Relaxed point defects in Y2Al2C3 (R-3m)

Each is one defect in a periodic cell, named by the atoms that it adds and removes. Nearby atoms may have rearranged, and its site needn't be the most stable one. Unless it was free, the lattice is the bulk crystal's, which may come from another functional.

One Al vacancy (Al27C42Y28), relaxed in r2SCAN:
97
Lattice="-7.0187 -6.0784 0 1.7547 -9.1176 0 -3.5094 -2.0261 18.3423" pbc="T T T"
Y -5.264 -9.117 -0.001
Y -1.758 -9.103 0
Y 0.014 -6.083 0
Y -0.011 -0.01 0
Y -3.447 -12.187 0.171
Y -3.515 -6.01 0.171
Y -1.812 -3.078 0.171
C -1.753 -10.969 1.622
C -5.416 -5.151 1.622
C -1.604 -5.154 1.622
C -5.214 -11.145 1.677
C -3.533 -8.06 1.677
C 0 -8.104 1.665
C -0.026 -2.069 1.677
Al -3.48 -10.073 2.25
Al -5.329 -7.095 2.25
Al 0.035 -4.107 2.25
Al -5.29 -13.211 2.251
Al -0.023 -10.087 2.251
Al -1.706 -7.093 2.251
Al -1.758 -11.325 3.765
Al -5.105 -4.977 3.765
Al -1.911 -4.972 3.765
Al -5.245 -11.148 3.93
Al -7.032 -8.119 3.93
Al -3.515 -8.086 3.93
Al 0 -8.105 3.963
C -5.243 -13.171 4.289
C -7.034 -10.138 4.289
C -3.496 -10.14 4.289
C -0.012 -10.148 4.288
C -5.263 -7.075 4.289
C -1.764 -7.072 4.289
C -3.509 -4.052 4.546
Y -7.05 -12.135 6.25
Y -1.758 -9.155 6.25
Y -6.985 -6.062 6.25
Y -3.486 -12.175 6.264
Y -5.264 -9.118 6.279
Y -3.505 -6.05 6.264
Y -1.782 -3.05 6.264
C -7.019 -14.183 7.56
C -5.273 -11.143 7.59
C -1.757 -11.137 7.623
C -7.013 -8.098 7.59
C -3.507 -8.113 7.59
C -5.268 -5.07 7.623
C -1.748 -5.066 7.622
Y -5.266 -13.169 9.149
Y 0.001 -10.128 9.149
Y -1.754 -7.093 9.148
Y -7.023 -10.129 9.157
Y -3.509 -10.135 9.158
Y -5.261 -7.089 9.158
Y -3.509 -4.053 9.174
C -7.019 -12.158 10.73
C -3.512 -12.154 10.739
C -5.264 -9.116 10.734
C -1.752 -9.117 10.731
C -7.021 -6.078 10.732
C -3.51 -6.081 10.737
C -1.753 -3.041 10.737
Y -7.019 -14.179 12.017
Y -5.266 -11.143 12.018
Y -1.755 -11.143 12.019
Y -7.022 -8.105 12.019
Y -3.506 -8.106 12.018
Y -5.263 -5.067 12.02
Y -1.754 -5.068 12.022
C -5.269 -13.175 14.062
C -7.021 -10.124 14.059
C -3.509 -10.13 14.051
C -8.767 -7.093 14.063
C -5.266 -7.085 14.063
C -1.747 -7.093 14.059
C -3.514 -4.058 14.059
Al -3.517 -12.163 14.408
Al -7.014 -12.147 14.418
Al -8.784 -9.119 14.417
Al -5.266 -9.108 14.408
Al -1.745 -9.121 14.409
Al -7.019 -6.078 14.4
Al -3.503 -6.087 14.417
Al -8.743 -13.186 16.122
Al -5.268 -13.183 16.131
Al -7.02 -10.096 16.122
Al -3.509 -10.131 16.1
Al -8.76 -7.089 16.131
Al -5.274 -7.081 16.131
Al -3.539 -4.071 16.122
C -8.764 -15.207 16.666
C -3.524 -12.159 16.666
C -7.014 -12.145 16.674
C -8.786 -9.119 16.674
C -5.259 -9.104 16.666
C -7.019 -6.078 16.716
C -3.502 -6.089 16.674
